Relaxed structures from a DFT study of the I2 stacking fault on (0001) in a random wurtzite Al0.5In0.5N alloy

They can include metastable forms and reference structures, such as a clean host or a free molecule. Learned potentials proposed many of the starting structures, and made any amorphous part.

The alloy (36 Al, 36 In and 72 N atoms), relaxed in r2SCAN:
144
Lattice="9.9595 -5.7501 0 0 11.5003 0 1.6599 -0.9584 16.0928" pbc="T T T"
Al 6.624 3.8 0.187
In 8.289 -4.753 0.314
Al 9.896 -2.001 0.332
Al 6.676 -1.902 0.345
Al 5.004 0.883 0.345
In 8.282 0.882 0.284
In 3.335 3.779 0.265
In 9.952 3.832 0.325
In 1.597 6.783 0.32
In 5.058 6.795 0.288
Al 3.362 -1.766 0.403
Al 1.653 0.917 0.425
N 6.681 3.834 2.082
N 5.05 0.765 2.232
N 9.791 -2.079 2.272
N 6.688 -1.876 2.315
N 3.308 -1.646 2.325
N 1.397 0.826 2.337
N 3.313 3.827 2.379
N 1.574 6.82 2.425
N 5.166 6.916 2.426
N 8.224 -4.604 2.455
N 8.552 0.795 2.461
N 10.096 3.681 2.465
Al 5.034 -0.995 2.901
In 3.285 1.773 2.918
In 6.727 1.865 2.914
Al 9.872 -3.871 2.985
Al 6.678 -3.669 3.047
Al 8.345 -1.052 2.984
In 1.541 4.785 3.003
In 8.344 4.824 2.989
In 5.029 4.866 3.015
Al 1.613 10.524 3.006
Al 10.013 1.881 3.099
In 3.328 7.821 3.055
N 5.009 -1.149 4.823
N 9.806 -3.963 4.926
N 8.522 -1.099 4.94
N 6.613 -3.592 4.986
N 10.141 1.831 5.014
N 3.296 1.874 5.045
N 6.693 1.934 5.029
N 1.478 10.442 4.952
N 8.387 4.868 5.102
N 1.642 4.983 5.159
N 4.811 4.973 5.156
N 3.295 7.749 5.223
Al 8.316 -2.93 5.589
Al 9.968 0.025 5.644
Al 4.943 8.644 5.65
In 3.311 -0.142 5.662
In 6.714 -0.098 5.664
In 1.555 2.9 5.672
Al 9.941 5.732 5.657
Al 3.231 5.877 5.704
Al 1.646 8.652 5.694
In 4.979 2.922 5.779
In 8.43 2.87 5.802
In 6.656 5.889 5.767
N 8.285 -3.131 7.496
N 9.729 0.137 7.528
N 4.803 -2.769 7.579
N 9.84 5.651 7.6
N 3.229 5.799 7.569
N 1.617 8.881 7.629
N 3.525 -0.078 7.813
N 1.632 2.854 7.81
N 6.679 0.162 7.855
N 5.192 2.784 7.932
N 6.802 5.64 7.929
N 8.375 2.889 7.966
In 6.652 -1.959 8.303
Al 3.268 -1.882 8.342
In 9.823 -1.855 8.352
In 1.655 0.829 8.4
Al 5.033 0.931 8.43
Al 8.302 1.021 8.396
In 3.383 3.867 8.421
Al 9.969 3.897 8.376
Al 8.378 6.642 8.351
In 4.964 6.71 8.36
In 1.538 6.824 8.374
Al 6.751 3.786 8.457
N 8.556 -4.712 10.294
N 4.833 0.818 10.32
N 8.503 0.872 10.275
N 6.698 3.803 10.312
N 10.118 3.949 10.3
N 3.126 9.62 10.284
N 6.814 -2.127 10.431
N 9.785 -1.78 10.498
N 3.266 4.043 10.548
N 4.795 6.604 10.491
N 1.65 0.792 10.551
N 1.58 6.76 10.564
Al 3.273 -0.07 10.977
In 6.714 -0.057 11.003
In 1.568 2.873 11.039
Al 9.991 5.708 11.05
In 6.724 5.793 11.032
Al 1.601 8.668 11.022
In 4.9 8.657 11.008
Al 8.393 -2.933 11.062
Al 9.942 0.004 11.129
In 4.974 2.856 11.083
In 8.424 2.852 11.062
Al 3.195 5.833 11.111
N 3.344 -0.003 12.857
N 8.487 -3.03 12.975
N 9.796 5.589 12.99
N 3.113 5.922 12.991
N 1.421 8.584 12.959
N 5.007 -2.815 13.098
N 9.886 -0.026 13.1
N 6.852 0.066 13.128
N 8.303 2.818 13.232
N 1.484 2.948 13.153
N 5.141 2.997 13.235
N 6.821 5.664 13.211
Al 1.512 6.743 13.592
Al 8.369 -4.814 13.686
Al 9.911 -1.947 13.733
In 1.604 0.91 13.699
Al 9.869 3.789 13.69
In 3.25 3.914 13.742
In 4.982 6.69 13.74
In 6.793 -1.966 13.8
In 5.025 0.906 13.8
Al 8.337 0.973 13.784
Al 6.758 3.829 13.772
In 3.214 9.558 13.753
N 11.544 0.984 15.466
N 8.353 -4.556 15.575
N 9.825 3.778 15.608
N 9.936 -2.114 15.686
N 8.136 0.984 15.72
N 6.773 3.801 15.664
N 3.447 -1.813 15.886
N 1.855 0.98 15.852
N 3.13 3.758 15.883
N 4.976 6.973 15.884
N 6.717 -1.928 15.961
N 4.986 0.699 15.969

The alloy (36 Al, 36 In and 72 N atoms), relaxed in r2SCAN:
144
Lattice="9.9595 -5.7501 0 0 11.5003 0 -1.6599 -0.9584 16.0954" pbc="T T T"
Al 6.628 3.784 0.18
In 8.291 -4.763 0.313
Al 9.879 -1.981 0.327
Al 6.674 -1.911 0.347
In 8.275 0.904 0.26
In 3.328 3.786 0.276
In 5.05 6.788 0.256
In -0.012 9.599 0.332
Al 3.386 -1.756 0.398
Al 1.67 0.925 0.414
Al 5.025 0.886 0.359
In 1.584 6.803 0.359
N 6.698 3.795 2.07
N 6.684 -1.919 2.329
N 3.364 -1.631 2.315
N 1.432 0.84 2.316
N 5.092 0.767 2.258
N -0.213 3.709 2.258
N 8.548 0.837 2.41
N 3.293 3.845 2.395
N 5.139 6.888 2.383
N 8.247 -4.628 2.461
N 1.542 6.856 2.481
N 0.137 9.48 2.477
Al 5.081 -0.996 2.944
In 3.309 1.783 2.916
Al -0.057 1.91 2.921
Al 6.663 -3.753 3.036
Al 1.669 -0.968 2.965
Al 8.296 -0.988 2.958
In 6.751 1.866 3.001
In 1.502 4.794 2.996
In 5.054 4.843 2.979
In 8.313 4.812 3.041
In 3.333 7.84 3.037
Al 0.004 7.686 3.118
N 0.004 1.913 4.814
N 1.68 -1.136 4.87
N 5.217 -1.103 4.92
N 8.29 -0.782 4.893
N 6.49 -3.947 4.962
N 3.399 1.877 5.035
N 1.458 4.941 5.146
N 5.091 4.87 5.102
N -0.042 7.737 5.06
N 6.854 1.83 5.156
N 8.104 4.706 5.182
N 3.279 7.905 5.201
Al 5.009 -2.928 5.645
In 8.243 -2.829 5.583
Al 6.684 -0.013 5.61
Al -0.119 5.868 5.619
In 0.013 -0.052 5.662
In 3.417 -0.136 5.689
In 1.672 2.887 5.732
Al 6.6 5.756 5.731
Al 1.575 8.644 5.664
In 5.103 2.867 5.812
Al 8.316 2.896 5.757
In 3.312 5.831 5.768
N 4.98 -3.131 7.545
N 6.43 0.095 7.507
N -0.131 5.796 7.495
N 1.437 8.727 7.59
N 8.3 -2.897 7.723
N 8.269 3.116 7.678
N 6.497 5.654 7.654
N 0.203 -0.052 7.813
N 3.364 0.141 7.875
N 1.873 2.773 7.897
N 3.464 5.625 7.937
N 5.057 2.874 7.977
In 3.314 -1.985 8.303
In 1.611 6.695 8.331
In 8.287 -4.904 8.398
In 6.534 -1.878 8.357
Al 1.719 0.931 8.434
Al 4.998 0.995 8.387
In 8.17 1.06 8.382
In 0.071 3.871 8.384
Al 6.647 3.89 8.395
Al 5.035 6.636 8.381
Al -0.061 9.636 8.362
Al 3.427 3.771 8.456
N 1.51 0.823 10.322
N 5.192 0.86 10.269
N 3.366 3.792 10.312
N 6.793 3.948 10.314
N 5.219 6.78 10.316
N -0.195 9.635 10.299
N 3.487 -2.134 10.434
N 6.471 -1.79 10.501
N -0.06 4.045 10.516
N 1.461 6.601 10.468
N 8.285 -4.95 10.551
N 8.219 1.008 10.568
Al -0.049 -0.061 10.986
In 3.394 -0.061 10.988
Al 8.239 2.921 11.026
In 3.384 5.785 11.031
In 1.574 8.65 11.008
Al 5.069 -2.937 11.064
In 8.215 -2.874 11.056
Al 6.625 -0.002 11.131
In 5.098 2.842 11.055
In 1.64 2.857 11.087
Al 6.665 5.708 11.055
Al -0.13 5.829 11.104
N 0.025 0.005 12.867
N 5.169 -3.028 12.977
N 8.063 2.836 12.96
N 6.478 5.591 12.994
N -0.207 5.918 12.984
N 6.569 -0.025 13.101
N 3.531 0.068 13.113
N 1.687 8.684 13.099
N 8.129 -2.797 13.168
N 4.981 2.819 13.224
N 1.814 3.001 13.237
N 3.495 5.665 13.215
Al 8.156 0.997 13.592
In 8.243 -4.837 13.71
Al 6.588 -1.944 13.736
Al 6.548 3.789 13.686
In 1.653 6.692 13.747
Al 5.048 6.687 13.684
In 3.475 -1.959 13.796
In 1.714 0.91 13.805
Al 5.014 0.973 13.774
Al 3.436 3.825 13.771
In -0.069 3.924 13.764
In -0.105 9.56 13.756
N 8.234 1 15.467
N 5.038 -4.561 15.575
N 6.501 3.776 15.602
N 6.606 -2.106 15.685
N 4.812 0.984 15.701
N 3.453 3.788 15.663
N 0.137 -1.81 15.891
N -1.463 0.991 15.865
N -0.194 3.778 15.905
N 1.646 6.977 15.891
N 3.41 -1.921 15.957
N 1.684 0.706 15.978

The alloy (36 Al, 36 In and 72 N atoms), relaxed in r2SCAN:
144
Lattice="9.9595 -5.7501 0 0 11.5003 0 0 1.9167 16.0868" pbc="T T T"
Al 6.651 3.784 0.198
Al 9.867 -1.996 0.338
Al 6.65 -1.896 0.345
Al 5.015 0.904 0.339
In 8.271 0.893 0.292
In 3.337 3.775 0.258
In 8.295 6.737 0.307
In 1.58 6.794 0.342
In 5.055 6.797 0.277
In 0.006 9.604 0.331
Al 3.369 -1.738 0.409
Al 1.658 0.939 0.428
N 6.756 3.79 2.098
N 5.079 0.811 2.223
N 9.728 -2.072 2.278
N 6.627 -1.887 2.314
N 3.329 -1.606 2.334
N 1.409 0.874 2.343
N 3.327 3.824 2.372
N 5.155 6.903 2.416
N 8.242 6.861 2.441
N 8.547 0.796 2.463
N 1.537 6.827 2.46
N 0.191 9.481 2.466
Al 5.017 -0.921 2.942
In 3.306 1.783 2.943
In 1.522 4.76 2.937
In 5.08 4.84 2.948
Al 9.859 -3.853 2.995
Al 8.256 -1.054 2.976
In 6.749 1.848 3.014
In 8.386 4.814 3.049
In 3.318 7.838 2.999
Al 6.694 7.794 3.006
Al 1.657 10.587 3.028
Al 0.019 7.689 3.09
N 9.786 -3.931 4.943
N 8.129 -1.105 4.91
N 4.961 -0.762 4.91
N 6.755 7.766 4.899
N 9.933 2.118 4.993
N 1.649 10.607 4.996
N 3.359 1.723 5.076
N 1.606 4.767 5.069
N 5.072 4.796 5.064
N 3.149 7.85 5.145
N 6.876 1.781 5.18
N 8.502 4.708 5.191
Al 8.274 -2.903 5.615
Al 6.636 -0.091 5.607
Al 3.281 -0.047 5.634
In 9.814 0.058 5.636
Al 1.561 8.755 5.625
In 1.625 2.764 5.713
Al 8.35 2.896 5.718
In 5.024 8.721 5.707
Al 0.039 11.532 5.68
In 5.061 2.805 5.783
In 3.32 5.795 5.754
In 6.776 5.815 5.795
N 6.599 -0.294 7.507
N 1.546 8.669 7.499
N 8.168 -2.998 7.565
N 3.125 0.042 7.572
N 8.107 2.996 7.59
N 9.954 6.006 7.62
N 9.903 -0.02 7.777
N 1.86 2.799 7.856
N 3.522 5.653 7.919
N 5.146 8.477 7.879
N 5.025 3.031 7.95
N 6.723 5.763 7.963
Al 6.705 -2.016 8.34
In 4.964 0.884 8.305
In 3.301 9.528 8.334
In 9.934 -2.044 8.388
Al 1.622 0.983 8.351
In 8.134 0.996 8.365
Al 6.665 3.894 8.421
In 9.862 3.956 8.387
Al 5.088 6.643 8.448
In 1.701 6.736 8.385
Al 8.325 6.761 8.362
Al 3.366 3.813 8.46
N 6.887 -1.852 10.286
N 1.472 0.992 10.291
N 3.167 3.708 10.344
N 6.854 3.756 10.296
N 5.033 6.678 10.304
N 8.467 6.822 10.29
N 5.148 0.739 10.433
N 9.941 -2.08 10.542
N 8.118 1.089 10.508
N 1.597 6.92 10.52
N 3.134 9.462 10.472
N 9.89 3.886 10.572
Al 8.328 -2.921 11.044
In 3.238 0.013 11.005
In 9.867 -0.001 11.04
Al 1.608 2.808 10.972
In 5.056 2.817 10.984
Al 9.906 5.792 11.025
In 5.059 8.662 11.041
Al 6.727 -0.067 11.061
Al 8.287 2.878 11.133
In 3.305 5.745 11.087
In 6.765 5.737 11.06
Al 1.536 8.702 11.111
N 1.676 2.875 12.853
N 8.133 -3.037 12.985
N 6.824 -0.158 12.973
N 9.722 5.71 12.959
N 1.454 8.792 12.994
N 3.343 0.054 13.096
N 8.23 2.849 13.101
N 5.192 2.944 13.112
N 9.782 0.077 13.156
N 6.642 5.698 13.226
N 3.477 5.882 13.244
N 5.156 8.54 13.221
Al 9.812 3.871 13.595
In 9.9 -1.962 13.696
Al 6.708 -1.938 13.686
Al 8.245 0.931 13.732
Al 8.211 6.664 13.685
In 1.555 0.939 13.75
In 5.129 0.916 13.786
In 3.365 3.781 13.783
Al 6.677 3.85 13.771
Al 5.102 6.702 13.781
In 1.584 6.791 13.761
In 3.315 9.567 13.755
N 9.88 3.873 15.472
N 6.694 -1.679 15.575
N 8.173 6.65 15.597
N 8.258 0.769 15.685
N 6.481 3.864 15.699
N 5.13 6.669 15.677
N 0.192 3.867 15.847
N 5.052 0.966 15.944
N 1.795 1.083 15.882
N 1.46 6.639 15.908
N 3.305 9.86 15.905
N 3.331 3.581 15.952

The alloy (36 Al, 36 In and 72 N atoms), relaxed in r2SCAN:
144
Lattice="9.9595 -5.7501 0 0 11.5003 0 -1.6599 0.9584 16.099" pbc="T T T"
Al 6.637 3.794 0.18
In 8.288 -4.767 0.292
Al 9.873 -1.992 0.35
Al 6.663 -1.906 0.343
In 8.282 0.892 0.268
In 3.333 3.779 0.259
In 1.585 6.791 0.331
In 5.063 6.794 0.291
In -0.004 9.583 0.337
Al 3.369 -1.765 0.39
Al 1.651 0.913 0.434
Al 5.005 0.881 0.354
N 6.731 3.822 2.068
N 6.663 -1.898 2.313
N 3.332 -1.659 2.297
N 5.055 0.762 2.258
N -0.22 3.698 2.299
N 8.249 -4.634 2.417
N 1.4 0.816 2.35
N 8.553 0.817 2.432
N 3.317 3.833 2.368
N 1.55 6.829 2.439
N 5.189 6.902 2.435
N 0.167 9.44 2.484
Al 5.024 -1.012 2.922
In 3.272 1.786 2.915
In 6.741 1.87 2.928
Al 6.73 -3.708 3.041
Al 8.261 -1.001 2.984
Al -0.096 1.891 2.968
In 1.533 4.783 2.968
In 5.066 4.837 2.973
In 8.375 4.821 3.016
In 3.336 7.803 3.009
Al 1.673 10.501 3.015
Al 0.036 7.647 3.124
N 4.981 -1.188 4.87
N 8.115 -0.857 4.928
N -0.163 1.841 4.879
N 6.832 -3.731 4.971
N 3.276 1.876 5.031
N 1.716 10.328 4.959
N 6.845 1.876 5.051
N 5.03 4.824 5.081
N 8.518 4.868 5.14
N 1.605 4.984 5.091
N 0.022 7.674 5.074
N 3.195 7.748 5.139
Al 6.628 -1.92 5.573
In 5.046 0.874 5.611
Al 8.374 0.954 5.602
Al 8.304 6.698 5.643
Al 3.359 9.546 5.622
Al 0.074 9.557 5.647
In 1.544 0.853 5.691
In -0.1 3.835 5.654
Al 1.667 6.767 5.67
In 3.279 3.856 5.799
In 6.746 3.853 5.814
In 5.03 6.832 5.759
N 3.545 -1.969 7.547
N 6.516 -1.987 7.509
N 8.356 0.978 7.504
N 8.225 6.51 7.584
N 1.909 6.607 7.559
N 0.039 9.758 7.572
N 4.965 1.224 7.722
N 0.12 3.708 7.79
N 1.455 1.016 7.862
N 6.457 3.979 7.93
N 5.018 6.732 7.936
N 3.29 3.814 7.988
In 8.245 -2.981 8.35
Al 5.041 -2.879 8.346
In 3.322 0.018 8.343
In 6.618 0.03 8.337
In 0.111 5.764 8.344
In 1.731 8.617 8.278
Al -0.113 11.514 8.329
Al 1.646 2.834 8.445
In 8.289 2.94 8.422
Al 3.398 5.727 8.373
Al 6.623 5.793 8.428
Al 4.957 2.953 8.454
N 3.338 5.752 10.243
N 5.2 -2.771 10.297
N 1.483 2.739 10.337
N 5.149 2.794 10.332
N 6.774 5.87 10.344
N -0.242 11.546 10.282
N 1.475 8.52 10.427
N 8.258 -3.026 10.517
N 3.477 -0.189 10.472
N 6.49 0.127 10.493
N -0.056 5.961 10.485
N 8.232 2.916 10.602
Al -0.085 1.853 10.982
In 3.359 1.872 11.044
Al 8.216 4.831 11.045
In 3.388 7.72 11.041
In 1.549 10.573 10.979
Al 5.068 -0.996 11.066
In 8.227 -0.957 11.063
Al 6.616 1.919 11.136
In 1.642 4.783 11.077
In 5.055 4.79 11.065
Al 6.645 7.64 11.052
Al -0.112 7.742 11.099
N 0 1.919 12.861
N 5.165 -1.105 12.981
N 8.053 4.747 12.971
N 6.469 7.516 12.995
N -0.197 7.827 12.983
N 1.67 -0.903 13.08
N 6.56 1.889 13.11
N 8.126 -0.88 13.171
N 3.511 1.988 13.158
N 4.968 4.742 13.232
N 1.814 4.919 13.232
N 3.494 7.582 13.212
Al 8.154 2.906 13.586
Al 5.042 -2.89 13.687
In 8.231 -2.916 13.722
Al 6.585 -0.026 13.743
Al 6.543 5.706 13.685
In 1.657 8.611 13.749
In 3.458 -0.051 13.793
In 1.683 2.826 13.812
Al 5.007 2.892 13.788
Al 3.431 5.749 13.782
In -0.071 5.835 13.77
In -0.115 11.475 13.755
N 8.23 2.908 15.462
N 5.03 -2.641 15.575
N 6.512 5.686 15.598
N 6.606 -0.195 15.695
N 4.812 2.901 15.723
N 3.457 5.716 15.673
N 0.127 0.103 15.887
N -1.465 2.906 15.874
N -0.2 5.677 15.91
N 1.655 8.883 15.893
N 3.395 -0.008 15.956
N 1.664 2.615 15.983

The alloy (36 Al, 36 In and 72 N atoms), relaxed in r2SCAN:
144
Lattice="9.9595 -5.7501 0 0 11.5003 0 0 -1.9167 16.0867" pbc="T T T"
Al 6.644 3.786 0.185
In 8.288 -4.768 0.305
Al 6.658 -1.899 0.348
In 8.268 0.901 0.269
In 3.325 3.782 0.272
In 9.948 3.835 0.339
In 1.579 6.798 0.335
In 5.056 6.806 0.296
Al 9.871 -1.984 0.357
Al 3.364 -1.764 0.396
Al 1.648 0.915 0.441
Al 5.007 0.879 0.357
N 6.757 3.801 2.07
N 9.739 -2.037 2.313
N 6.652 -1.882 2.321
N 3.317 -1.66 2.304
N 5.06 0.751 2.251
N 8.248 -4.627 2.435
N 1.396 0.817 2.357
N 8.528 0.831 2.417
N 3.312 3.835 2.393
N 1.539 6.843 2.447
N 5.18 6.924 2.451
N 0.147 9.436 2.48
Al 5 -1.009 2.945
In 3.289 1.767 2.9
In 5.095 4.839 2.92
Al 9.867 -3.847 2.975
Al 6.732 -3.681 3.04
Al 1.648 -1.01 3.008
Al 8.252 -0.975 2.977
In 6.718 1.861 2.972
In 1.532 4.807 2.988
In 8.375 4.825 3.045
In 3.318 7.814 3.047
Al 0.003 7.64 3.117
N 9.823 -3.883 4.892
N 1.652 -1.202 4.938
N 4.922 -1.196 4.902
N 8.108 -0.805 4.903
N 6.85 -3.665 4.967
N 3.322 1.839 5.009
N 5.117 4.824 5.019
N 6.775 1.864 5.094
N 9.913 1.897 5.054
N 1.633 5.027 5.136
N 8.532 4.892 5.179
N 3.181 7.754 5.2
Al 8.309 -4.754 5.637
In 9.85 -1.865 5.621
Al 6.626 -1.842 5.551
In 1.578 0.833 5.64
In 3.348 3.852 5.647
Al 3.26 -1.932 5.668
Al 8.307 0.973 5.669
Al 1.604 6.823 5.715
In 5.067 6.826 5.671
Al 0.038 9.49 5.658
In 5.019 0.824 5.755
In 6.777 3.846 5.854
N 6.604 -1.644 7.456
N 8.155 -4.87 7.559
N 3.15 -1.809 7.628
N 8.132 1.083 7.62
N 9.922 3.611 7.587
N 1.668 6.907 7.627
N 9.958 -1.894 7.739
N 1.765 0.833 7.782
N 3.574 3.707 7.771
N 5.195 6.626 7.814
N 4.972 0.918 7.941
N 6.697 3.814 7.999
In 9.898 -5.874 8.344
In 4.974 -2.801 8.292
In 8.164 -2.848 8.343
Al 6.655 0.064 8.31
Al 1.597 8.678 8.298
Al 3.314 -0.036 8.384
In 9.902 0.12 8.424
Al 5.081 2.809 8.428
In 1.737 2.86 8.42
Al 8.318 2.858 8.371
In 3.335 5.741 8.358
Al 6.713 5.707 8.433
N 6.862 -0.095 10.208
N 3.163 -0.146 10.284
N 5.027 2.826 10.291
N 8.471 2.952 10.301
N 1.47 8.691 10.256
N 5.155 -3.029 10.431
N 6.876 5.822 10.356
N 9.928 -5.917 10.512
N 8.126 -2.757 10.496
N 3.135 5.641 10.503
N 9.9 0.052 10.605
N 1.604 3.064 10.558
Al 1.6 -1.016 10.967
In 5.057 -0.974 10.997
Al 9.919 1.956 11.034
In 3.246 7.709 10.978
Al 6.717 -3.88 11.07
In 9.862 -3.847 11.06
Al 8.29 -0.961 11.11
In 3.309 1.883 11.094
In 6.761 1.877 11.051
Al 8.325 4.731 11.05
In 5.051 4.81 11.057
Al 1.544 4.86 11.127
N 1.676 -0.946 12.849
N 6.817 -3.982 12.981
N 9.731 1.881 12.961
N 8.141 4.628 12.992
N 1.457 4.95 13.005
N 8.22 -0.983 13.088
N 5.183 -0.876 13.117
N 3.341 7.729 13.077
N 9.777 -3.763 13.17
N 6.642 1.86 13.219
N 3.479 2.037 13.247
N 5.158 4.699 13.227
Al 9.813 0.036 13.581
In 9.899 -5.797 13.718
Al 8.24 -2.903 13.737
Al 8.215 2.828 13.68
In 3.319 5.738 13.738
Al 6.707 5.729 13.684
In 1.557 8.608 13.748
In 5.122 -2.912 13.783
In 3.359 -0.053 13.811
Al 6.672 0.016 13.776
Al 5.099 2.867 13.786
In 1.585 2.952 13.761
N 9.879 0.037 15.456
N 6.693 -5.514 15.575
N 8.169 2.814 15.59
N 8.261 -3.066 15.689
N 6.462 0.025 15.702
N 5.12 2.84 15.683
N 5.049 -2.881 15.942
N 1.783 -2.768 15.882
N 0.193 0.035 15.874
N 1.457 2.807 15.907
N 3.309 6.012 15.884
N 3.324 -0.259 15.982

The alloy (36 Al, 36 In and 72 N atoms), relaxed in r2SCAN:
144
Lattice="9.9595 -5.7501 0 0 11.5003 0 1.6599 0.9584 16.0924" pbc="T T T"
Al 6.64 3.788 0.18
Al 9.87 -1.986 0.347
Al 6.66 -1.902 0.347
In 8.274 0.898 0.268
In 3.321 3.778 0.266
In 9.942 3.84 0.336
In 8.29 6.731 0.289
In 1.578 6.798 0.342
In 5.058 6.799 0.301
Al 3.367 -1.762 0.402
Al 1.649 0.914 0.432
Al 5.005 0.877 0.358
N 6.754 3.811 2.065
N 9.738 -2.038 2.302
N 6.664 -1.887 2.318
N 1.399 0.821 2.349
N 5.056 0.752 2.256
N 3.33 9.848 2.315
N 8.539 0.837 2.424
N 3.303 3.835 2.382
N 8.257 6.874 2.411
N 10.102 3.707 2.475
N 1.541 6.848 2.454
N 5.185 6.915 2.457
In 3.279 1.773 2.906
In 5.082 4.826 2.926
Al 9.869 -3.847 2.969
Al 5.026 -1.012 2.95
Al 8.26 -0.976 2.978
In 6.72 1.867 2.951
In 1.523 4.803 2.984
In 8.365 4.842 3.049
In 3.324 7.818 3.037
Al 6.748 7.807 3.032
Al 1.652 10.498 3.008
Al 9.972 1.919 3.115
N 9.824 -3.886 4.883
N 4.988 -1.207 4.918
N 8.123 -0.808 4.911
N 6.878 7.794 4.949
N 1.665 10.304 4.938
N 3.291 1.852 5.018
N 9.934 1.959 5.05
N 5.08 4.799 5.026
N 6.777 1.86 5.071
N 1.604 5.022 5.123
N 8.492 4.917 5.183
N 3.19 7.771 5.192
Al 6.692 -1.913 5.574
In 9.843 -1.884 5.649
Al 8.344 1.002 5.609
In 5.071 6.822 5.624
Al 3.307 9.592 5.645
In 1.56 0.823 5.654
In 5.006 0.837 5.715
Al 9.979 3.818 5.68
In 3.31 3.859 5.692
Al 1.61 6.827 5.676
Al 8.336 6.758 5.697
In 6.751 3.829 5.851
N 6.854 -2.008 7.506
N 8.302 1.195 7.509
N 9.786 3.952 7.627
N 1.679 6.783 7.563
N 3.354 9.816 7.563
N 5.239 6.611 7.745
N 8.33 6.706 7.697
N 9.839 -2.007 7.779
N 1.591 0.725 7.792
N 3.465 3.725 7.837
N 4.823 1.014 7.885
N 6.646 3.793 8.006
Al 8.325 -2.947 8.349
In 6.7 -0.004 8.292
Al 8.326 2.916 8.34
Al 9.9 5.742 8.349
In 5.026 8.654 8.301
Al 3.248 0.03 8.389
In 9.915 0.063 8.361
In 1.652 2.76 8.435
Al 6.749 5.708 8.375
In 3.388 5.787 8.374
In 1.621 8.761 8.379
Al 4.992 2.835 8.465
N 8.513 2.763 10.232
N 6.694 5.731 10.245
N 8.481 -2.832 10.305
N 3.104 0.048 10.327
N 10.06 5.825 10.291
N 6.823 -0.2 10.428
N 4.819 2.734 10.356
N 4.788 8.531 10.446
N 9.803 0.116 10.508
N 3.254 5.96 10.518
N 1.622 2.7 10.59
N 1.59 8.679 10.572
Al 9.948 -3.9 11.043
In 4.9 -0.92 10.992
Al 3.253 1.849 11.023
In 6.715 1.863 11.003
Al 1.575 10.582 11.03
Al 8.389 -1.03 11.055
Al 9.952 1.911 11.117
In 8.379 4.737 11.059
In 1.579 4.782 11.078
In 4.969 4.786 11.069
In 6.682 7.691 11.06
Al 3.198 7.752 11.097
N 3.335 1.916 12.893
N 9.78 -4.001 12.99
N 8.485 -1.119 12.973
N 3.116 7.834 12.982
N 1.411 10.5 12.959
N 5.003 -0.903 13.09
N 9.882 1.891 13.094
N 6.846 1.983 13.123
N 8.285 4.729 13.225
N 1.485 4.867 13.183
N 5.136 4.919 13.229
N 6.804 7.574 13.228
Al 1.511 8.661 13.583
Al 8.358 -2.9 13.686
Al 9.902 -0.03 13.736
In 1.588 2.825 13.712
Al 9.859 5.699 13.678
In 3.208 -0.035 13.756
In 6.789 -0.049 13.791
In 5.025 2.826 13.806
Al 8.33 2.884 13.781
Al 6.749 5.743 13.788
In 3.249 5.838 13.762
In 4.971 8.611 13.756
N 11.545 2.912 15.458
N 8.347 -2.641 15.576
N 9.824 5.686 15.586
N 9.919 -0.191 15.689
N 8.124 2.898 15.711
N 6.773 5.713 15.683
N 3.444 0.101 15.89
N 1.853 2.91 15.869
N 3.117 5.687 15.906
N 4.97 8.885 15.901
N 6.712 -0.009 15.95
N 4.986 2.615 15.98
